Relaxed surfaces of Y2Ir2O7 (Fd-3m)

Miller indices refer to the conventional cell with roughly a = 10.2 Å. A slab's termination, or an adsorbate's site, needn't be the most stable one. Unless it was free, the lattice is the bulk crystal's, which may come from another functional.

A (111) slab (8 Ir, 28 O and 8 Y atoms, net moment 1.2 μB), relaxed in RPBE with the first 30 atoms held:
44
Lattice="7.2866 0 0 -3.6433 6.3103 0 0 0 25.7115" pbc="T T F"
O -1.822 3.466 6.46
O -3.374 6.155 6.46
O -0.269 6.155 6.46
O 1.822 3.155 6.715
Ir -1.822 5.259 7.302
Y 0.023 2.117 7.376
Y 3.62 2.117 7.376
Y 1.822 5.232 7.376
O 5.465 1.052 8.14
O 1.822 0.694 8.377
O -0.31 4.386 8.377
O 3.953 4.386 8.377
O 0.281 2.266 9.833
O 3.363 2.266 9.833
O 1.822 4.934 9.833
Ir 1.822 1.052 10.348
Y 5.465 1.052 10.348
Ir 0 4.207 10.348
Ir 3.643 4.207 10.348
O -1.822 3.479 10.862
O -3.363 6.148 10.862
O -0.281 6.148 10.862
O 1.822 1.376 12.349
O 0.281 4.045 12.349
O 3.363 4.045 12.349
O 5.465 1.052 12.579
Y 0 0 13.322
Y 3.643 0 13.322
Y -1.822 3.155 13.322
Ir 1.822 3.155 13.322
O -1.822 5.259 14.111
O 0.251 2.248 14.254
O 3.393 2.248 14.254
O 1.822 4.969 14.254
O 3.868 0.13 15.741
O 7.061 0.13 15.741
O 5.465 2.895 15.741
Ir 0.059 2.138 16.237
Ir 3.584 2.138 16.237
Ir 1.822 5.19 16.237
Y -1.822 5.259 16.261
O 1.822 1.42 16.789
O 0.319 4.023 16.789
O 3.324 4.023 16.789

A (111) slab with O added as an adsorbate (8 Ir, 29 O and 8 Y atoms, net moment 0.5 μB), relaxed in RPBE with the first 30 atoms held:
45
Lattice="7.2866 0 0 -3.6433 6.3103 0 0 0 25.7115" pbc="T T F"
O -1.822 3.466 6.46
O -3.374 6.155 6.46
O -0.269 6.155 6.46
O 1.822 3.155 6.715
Ir -1.822 5.259 7.302
Y 0.023 2.117 7.376
Y 3.62 2.117 7.376
Y 1.822 5.232 7.376
O 5.465 1.052 8.14
O 1.822 0.694 8.377
O -0.31 4.386 8.377
O 3.953 4.386 8.377
O 0.281 2.266 9.833
O 3.363 2.266 9.833
O 1.822 4.934 9.833
Ir 1.822 1.052 10.348
Y 5.465 1.052 10.348
Ir 0 4.207 10.348
Ir 3.643 4.207 10.348
O -1.822 3.479 10.862
O -3.363 6.148 10.862
O -0.281 6.148 10.862
O 1.822 1.376 12.349
O 0.281 4.045 12.349
O 3.363 4.045 12.349
O 5.465 1.052 12.579
Y 0 0 13.322
Y 3.643 0 13.322
Y -1.822 3.155 13.322
Ir 1.822 3.155 13.322
O -1.822 5.277 14.127
O 0.268 2.248 14.24
O 3.375 2.248 14.24
O 1.822 4.934 14.333
O 5.465 2.915 15.696
O 3.876 0.206 15.778
O 7.054 0.206 15.779
Ir 0.059 2.204 16.196
Ir 3.584 2.204 16.196
Y -1.822 5.274 16.295
Ir 1.822 5.343 16.371
O 1.822 1.513 16.736
O 0.253 4.102 16.703
O 3.39 4.102 16.704
O 1.822 5.973 18.049

A (111) slab with Cl added as an adsorbate (1 Cl, 8 Ir, 28 O and 8 Y atoms, net moment 1.1 μB), relaxed in RPBE with the first 30 atoms held:
45
Lattice="7.2866 0 0 -3.6433 6.3103 0 0 0 25.7115" pbc="T T F"
O -1.822 3.466 6.46
O -3.374 6.155 6.46
O -0.269 6.155 6.46
O 1.822 3.155 6.715
Ir -1.822 5.259 7.302
Y 0.023 2.117 7.376
Y 3.62 2.117 7.376
Y 1.822 5.232 7.376
O 5.465 1.052 8.14
O 1.822 0.694 8.377
O -0.31 4.386 8.377
O 3.953 4.386 8.377
O 0.281 2.266 9.833
O 3.363 2.266 9.833
O 1.822 4.934 9.833
Ir 1.822 1.052 10.348
Y 5.465 1.052 10.348
Ir 0 4.207 10.348
Ir 3.643 4.207 10.348
O -1.822 3.479 10.862
O -3.363 6.148 10.862
O -0.281 6.148 10.862
O 1.822 1.376 12.349
O 0.281 4.045 12.349
O 3.363 4.045 12.349
O 5.465 1.052 12.579
Y 0 0 13.322
Y 3.643 0 13.322
Y -1.822 3.155 13.322
Ir 1.822 3.155 13.322
O -1.822 5.274 14.139
O 0.269 2.258 14.247
O 3.374 2.258 14.248
O 1.822 4.932 14.297
O 5.465 2.914 15.727
O 3.896 0.2 15.759
O 7.033 0.2 15.758
Ir 0.054 2.189 16.204
Ir 3.589 2.189 16.205
Y -1.821 5.292 16.31
Ir 1.822 5.299 16.305
O 1.822 1.483 16.719
O 0.289 4.074 16.715
O 3.355 4.073 16.716
Cl 1.821 6.199 18.478

A (111) slab with CO added as an adsorbate (1 C, 8 Ir, 29 O and 8 Y atoms, net moment 1.1 μB), relaxed in RPBE with the first 30 atoms held:
46
Lattice="7.2866 0 0 -3.6433 6.3103 0 0 0 25.7115" pbc="T T F"
O -1.822 3.466 6.46
O -3.374 6.155 6.46
O -0.269 6.155 6.46
O 1.822 3.155 6.715
Ir -1.822 5.259 7.302
Y 0.023 2.117 7.376
Y 3.62 2.117 7.376
Y 1.822 5.232 7.376
O 5.465 1.052 8.14
O 1.822 0.694 8.377
O -0.31 4.386 8.377
O 3.953 4.386 8.377
O 0.281 2.266 9.833
O 3.363 2.266 9.833
O 1.822 4.934 9.833
Ir 1.822 1.052 10.348
Y 5.465 1.052 10.348
Ir 0 4.207 10.348
Ir 3.643 4.207 10.348
O -1.822 3.479 10.862
O -3.363 6.148 10.862
O -0.281 6.148 10.862
O 1.822 1.376 12.349
O 0.281 4.045 12.349
O 3.363 4.045 12.349
O 5.465 1.052 12.579
Y 0 0 13.322
Y 3.643 0 13.322
Y -1.822 3.155 13.322
Ir 1.822 3.155 13.322
O -1.808 5.251 14.115
O 0.251 2.278 14.237
O 1.796 4.954 14.237
O 3.382 2.255 14.338
O 7.101 0.107 15.682
O 3.948 0.067 15.766
O 5.559 2.857 15.766
Ir 0.167 2.086 16.198
Ir 1.92 5.123 16.198
Y -1.809 5.251 16.275
Ir 3.745 2.044 16.409
O 1.847 1.29 16.817
O 0.483 3.927 16.759
O 3.449 4.065 16.816
C 4.232 1.765 18.157
O 4.535 1.592 19.27

A (111) slab with N added as an adsorbate (8 Ir, 1 N, 28 O and 8 Y atoms, net moment 0.1 μB), relaxed in RPBE with the first 30 atoms held:
45
Lattice="7.2866 0 0 -3.6433 6.3103 0 0 0 25.7115" pbc="T T F"
O -1.822 3.466 6.46
O -3.374 6.155 6.46
O -0.269 6.155 6.46
O 1.822 3.155 6.715
Ir -1.822 5.259 7.302
Y 0.023 2.117 7.376
Y 3.62 2.117 7.376
Y 1.822 5.232 7.376
O 5.465 1.052 8.14
O 1.822 0.694 8.377
O -0.31 4.386 8.377
O 3.953 4.386 8.377
O 0.281 2.266 9.833
O 3.363 2.266 9.833
O 1.822 4.934 9.833
Ir 1.822 1.052 10.348
Y 5.465 1.052 10.348
Ir 0 4.207 10.348
Ir 3.643 4.207 10.348
O -1.822 3.479 10.862
O -3.363 6.148 10.862
O -0.281 6.148 10.862
O 1.822 1.376 12.349
O 0.281 4.045 12.349
O 3.363 4.045 12.349
O 5.465 1.052 12.579
Y 0 0 13.322
Y 3.643 0 13.322
Y -1.822 3.155 13.322
Ir 1.822 3.155 13.322
O -1.822 5.284 14.121
O 0.276 2.227 14.235
O 3.368 2.226 14.235
O 1.823 4.939 14.352
O 5.465 2.953 15.697
O 3.883 0.217 15.778
O 7.043 0.217 15.777
Ir 0.062 2.229 16.195
Ir 3.58 2.229 16.194
Y -1.824 5.282 16.279
Ir 1.82 5.403 16.476
O 1.821 1.51 16.721
O 0.248 4.132 16.728
O 3.393 4.132 16.727
N 1.823 6.06 18.033

A (111) slab with N added as an adsorbate (8 Ir, 1 N, 28 O and 8 Y atoms, net moment 3.7 μB), relaxed in RPBE with the first 32 atoms held:
45
Lattice="7.2866 0 0 -3.6433 6.3103 0 0 0 25.7115" pbc="T T F"
O 1.822 1.422 6.425
O 0.32 4.022 6.425
O 3.323 4.022 6.425
Ir 0.061 2.139 6.977
Ir 3.582 2.139 6.977
Ir 1.822 5.188 6.977
Y -1.822 5.259 6.972
O 3.862 0.126 7.474
O 7.068 0.126 7.474
O 5.465 2.902 7.474
O 0.252 2.249 8.957
O 3.391 2.249 8.957
O 1.822 4.967 8.957
O -1.822 5.259 9.146
Y 0 0 9.889
Y 3.643 0 9.889
Y -1.822 3.155 9.889
Ir 1.822 3.155 9.889
O 5.465 1.052 10.633
O 1.822 1.376 10.862
O 0.281 4.045 10.862
O 3.363 4.045 10.862
O -1.822 3.479 12.349
O -3.363 6.148 12.349
O -0.281 6.148 12.349
Ir 1.822 1.052 12.864
Y 5.465 1.052 12.864
Ir 0 4.207 12.864
Ir 3.643 4.207 12.864
O 0.281 2.266 13.378
O 3.363 2.266 13.378
O 1.822 4.934 13.378
O 1.828 0.7 14.922
O -0.301 4.388 14.922
O 3.988 4.406 14.865
O 5.322 0.969 15.09
Y 3.636 2.279 15.699
Y 1.97 5.165 15.699
Y -0.035 2.083 15.875
Ir -1.876 5.227 15.987
O 1.796 3.141 16.515
O 5.375 3.262 16.734
O 3.691 6.179 16.734
N -0.98 5.744 17.432
O -0.728 5.89 18.572

A (110) slab (12 Ir, 42 O and 12 Y atoms, net moment 10.5 μB), relaxed in r2SCAN with the first 22 atoms held:
66
Lattice="7.1871 0 0 0 10.1641 0 0 0 24.5557" pbc="T T F"
O 3.865 3.812 11.244
O 6.915 3.812 11.244
O 0.272 6.353 11.244
O 3.322 6.353 11.244
Y 1.797 2.541 11.515
Ir 5.39 2.541 11.515
Ir 1.797 7.623 11.515
Y 5.39 7.623 11.515
O 3.865 1.271 11.787
O 6.915 1.271 11.787
O 0.272 8.894 11.787
O 3.322 8.894 11.787
Ir 0 0 13.312
Ir 3.594 0 13.312
O 1.797 0.886 13.312
O 5.39 3.427 13.312
O 1.797 3.812 13.312
Y 0 5.082 13.312
Y 3.594 5.082 13.312
O 5.39 6.353 13.312
O 1.797 6.737 13.312
O 5.39 9.278 13.312
O 3.777 1.409 7.711
O 7.004 1.409 7.711
O 0.183 8.755 7.711
O 3.41 8.755 7.711
Y 1.797 2.633 8.015
Y 5.39 7.531 8.015
Ir 5.39 2.509 8.062
Ir 1.797 7.655 8.062
O 3.932 3.808 8.25
O 6.848 3.808 8.25
O 0.339 6.356 8.25
O 3.255 6.356 8.25
Y 0 0 9.496
Y 3.594 0 9.496
O 1.797 1.313 9.678
O 1.797 4.177 9.703
Ir 0 5.082 9.702
Ir 3.594 5.082 9.702
O 5.39 5.987 9.703
O 5.39 8.852 9.678
O 5.39 1.585 9.762
O 1.797 8.579 9.762
O 3.852 1.284 14.822
O 6.928 1.284 14.822
O 0.259 8.881 14.822
O 3.335 8.881 14.822
Y 1.797 2.517 15.203
Ir 5.39 2.505 15.177
Y 5.39 7.647 15.203
Ir 1.797 7.66 15.177
O 3.858 3.771 15.37
O 6.923 3.771 15.37
O 0.265 6.394 15.37
O 3.329 6.394 15.37
Y 0 0 16.729
Y 3.594 0 16.729
O 1.797 4.327 16.819
Ir 0 5.082 16.783
Ir 3.594 5.082 16.783
O 5.39 5.837 16.819
O 1.797 1.234 16.91
O 5.39 1.578 16.916
O 1.797 8.586 16.916
O 5.39 8.93 16.91

A (211) slab (20 Ir, 70 O and 20 Y atoms, net moment 19.7 μB), relaxed in r2SCAN with the first 40 atoms held:
110
Lattice="7.1871 0 0 0 17.6048 0 0 0 25.6737" pbc="T T F"
O 0.272 2.423 10.919
O 3.322 2.423 10.919
O 0.272 6.824 10.919
O 3.322 6.824 10.919
O 5.39 8.291 11.486
O 5.39 12.692 11.486
Ir 1.797 5.868 11.799
Y 5.39 5.868 11.799
O 1.797 12.47 11.799
Y 1.797 14.671 11.799
Ir 5.39 14.671 11.799
O 1.797 16.871 11.799
O 5.39 3.446 12.113
O 5.39 16.649 12.113
O 0.272 4.913 12.68
O 3.322 4.913 12.68
O 0.272 9.314 12.68
O 3.322 9.314 12.68
Ir 0 2.934 12.837
Ir 3.594 2.934 12.837
Y 0 11.737 12.837
Y 3.594 11.737 12.837
O 3.865 0.955 12.994
O 6.915 0.955 12.994
O 3.865 14.159 12.994
O 6.915 14.159 12.994
O 1.797 2.423 13.56
O 1.797 6.824 13.56
Y 1.797 0 13.874
Ir 5.39 0 13.874
O 5.39 6.602 13.874
Ir 1.797 8.802 13.874
Y 5.39 8.802 13.874
O 5.39 11.003 13.874
O 1.797 10.781 14.188
O 1.797 15.182 14.188
O 3.865 3.446 14.755
O 6.915 3.446 14.755
O 3.865 16.649 14.755
O 6.915 16.649 14.755
O 1.797 6.182 7.551
Y 5.39 17.117 7.801
O 5.39 10.754 7.916
O 5.39 14.869 7.977
Ir 5.39 9.011 8.245
O 0.203 3.443 8.581
O 3.391 3.443 8.581
O 0.068 16.596 8.591
O 3.526 16.596 8.591
Y 0.202 5.758 8.741
Y 3.392 5.758 8.741
O 3.89 8.168 8.849
O 6.89 8.168 8.849
Ir 3.638 14.598 8.822
Ir 7.143 14.598 8.822
O 3.797 12.685 8.927
O 6.983 12.685 8.927
O 1.797 1.033 9.44
O 5.39 0.803 9.528
O 5.39 5.225 9.649
O 1.797 14.187 9.551
Ir 1.797 2.889 9.667
Ir 5.39 11.769 9.678
Y 5.39 3.028 9.767
Y 1.797 11.686 9.762
O 1.797 4.852 10.094
O 1.797 9.38 10.163
Y 0.044 0.059 10.648
Y 3.55 0.059 10.648
O 3.856 10.794 10.603
O 6.925 10.794 10.603
O 3.852 15.187 10.662
O 6.929 15.187 10.662
Ir 0.027 8.791 10.77
Ir 3.567 8.791 10.77
Y 0.065 5.8 14.884
Y 3.529 5.8 14.884
Ir 0.002 14.683 14.945
Ir 3.592 14.683 14.945
O 0.279 8.251 15.052
O 3.314 8.251 15.052
O 0.276 12.707 15.064
O 3.317 12.707 15.064
O 5.39 0.943 15.628
O 5.39 14.048 15.653
O 1.797 5.044 15.869
Y 5.39 11.643 15.898
O 1.797 0.63 16.025
Y 1.797 2.929 15.957
Ir 5.39 2.889 16.046
Ir 1.797 11.822 16.014
O 5.39 9.295 16.12
O 5.39 4.902 16.246
Y 3.725 0.031 16.83
Y 7.056 0.031 16.83
O 0.179 10.836 16.771
O 3.415 10.836 16.771
Ir 0.092 8.915 16.891
Ir 3.501 8.915 16.891
O 0.103 15.319 16.878
O 3.491 15.319 16.878
O 3.813 2.352 17.1
O 6.967 2.352 17.1
O 3.697 6.905 17.181
O 7.083 6.905 17.181
Ir 5.39 6.351 17.508
O 1.797 12.844 17.47
O 1.797 8.781 17.668
Y 5.39 14.901 17.752
O 5.39 16.946 18.113

A (211) slab (20 Ir, 70 O and 20 Y atoms, net moment 15.6 μB), relaxed in r2SCAN with the first 52 atoms held:
110
Lattice="7.1871 0 0 0 17.6048 0 0 0 27.4346" pbc="T T F"
O 1.797 2.423 11.486
O 1.797 6.824 11.486
Y 1.797 0 11.799
Ir 5.39 0 11.799
O 5.39 6.602 11.799
Ir 1.797 8.802 11.799
Y 5.39 8.802 11.799
O 5.39 11.003 11.799
O 1.797 10.781 12.113
O 1.797 15.182 12.113
O 3.865 3.446 12.68
O 6.915 3.446 12.68
O 3.865 16.649 12.68
O 6.915 16.649 12.68
Y 0 5.868 12.837
Y 3.594 5.868 12.837
Ir 0 14.671 12.837
Ir 3.594 14.671 12.837
O 0.272 8.291 12.994
O 3.322 8.291 12.994
O 0.272 12.692 12.994
O 3.322 12.692 12.994
O 5.39 0.955 13.56
O 5.39 14.159 13.56
O 1.797 0.734 13.874
Y 1.797 2.934 13.874
Ir 5.39 2.934 13.874
O 1.797 5.135 13.874
Ir 1.797 11.737 13.874
Y 5.39 11.737 13.874
O 5.39 4.913 14.188
O 5.39 9.314 14.188
O 0.272 10.781 14.755
O 3.322 10.781 14.755
O 0.272 15.182 14.755
O 3.322 15.182 14.755
Y 0 0 14.912
Y 3.594 0 14.912
Ir 0 8.802 14.912
Ir 3.594 8.802 14.912
O 3.865 2.423 15.069
O 6.915 2.423 15.069
O 3.865 6.824 15.069
O 6.915 6.824 15.069
O 1.797 8.291 15.635
O 1.797 12.692 15.635
Y 1.797 5.868 15.949
Ir 5.39 5.868 15.949
O 5.39 12.47 15.949
Ir 1.797 14.671 15.949
Y 5.39 14.671 15.949
O 5.39 16.871 15.949
O 5.387 0.442 7.755
O 0.015 6.099 8.587
O 3.816 15.044 8.597
O 6.969 15.014 8.583
Y 3.825 17.227 8.817
Y 6.968 17.18 8.753
O 5.388 12.578 9.453
O 1.794 16.901 9.64
O 1.798 12.413 9.742
Ir 5.388 14.434 9.718
Y 1.802 14.55 9.739
Y 5.473 5.47 9.834
Ir 1.451 5.908 9.752
O 5.394 3.313 10.02
O 5.404 16.428 10.152
O 3.302 5.037 10.523
O 0.215 9.312 10.682
O 3.388 9.295 10.663
O 6.903 0.912 10.792
O 3.876 0.972 10.84
Ir 7.163 2.847 10.805
Ir 3.606 2.955 10.776
O 0.239 4.842 10.811
Y 0.056 11.662 10.776
Y 3.538 11.657 10.773
O 3.858 14.098 10.951
O 6.92 14.097 10.952
O 1.821 3.465 16.186
O 1.749 16.674 16.198
O 3.841 4.882 16.702
O 6.952 4.897 16.698
O 3.815 9.302 16.798
O 6.894 9.347 16.804
Ir 3.664 2.946 16.912
Ir 7.186 2.972 16.912
Y 3.546 11.642 16.936
O 3.425 0.884 17.072
O 0.207 14.211 17.069
O 0.353 0.961 17.151
Y 7.062 11.723 17.256
O 3.3 14.11 17.255
O 5.392 7.021 17.46
O 5.426 2.512 17.646
Y 5.467 0.143 17.993
O 1.779 10.985 18.037
Ir 1.908 17.489 18.01
Ir 5.345 8.829 18.092
Y 1.75 8.955 18.097
O 5.252 15.488 18.202
O 5.273 10.753 18.261
Ir 3.27 15.386 18.746
Ir 7.114 14.822 18.907
O 0.241 16.751 18.897
O 3.822 8.528 19.125
O 6.869 8.598 19.145
O 6.594 13.101 19.192
O 3.41 17.216 19.359
O 1.738 14.676 19.494
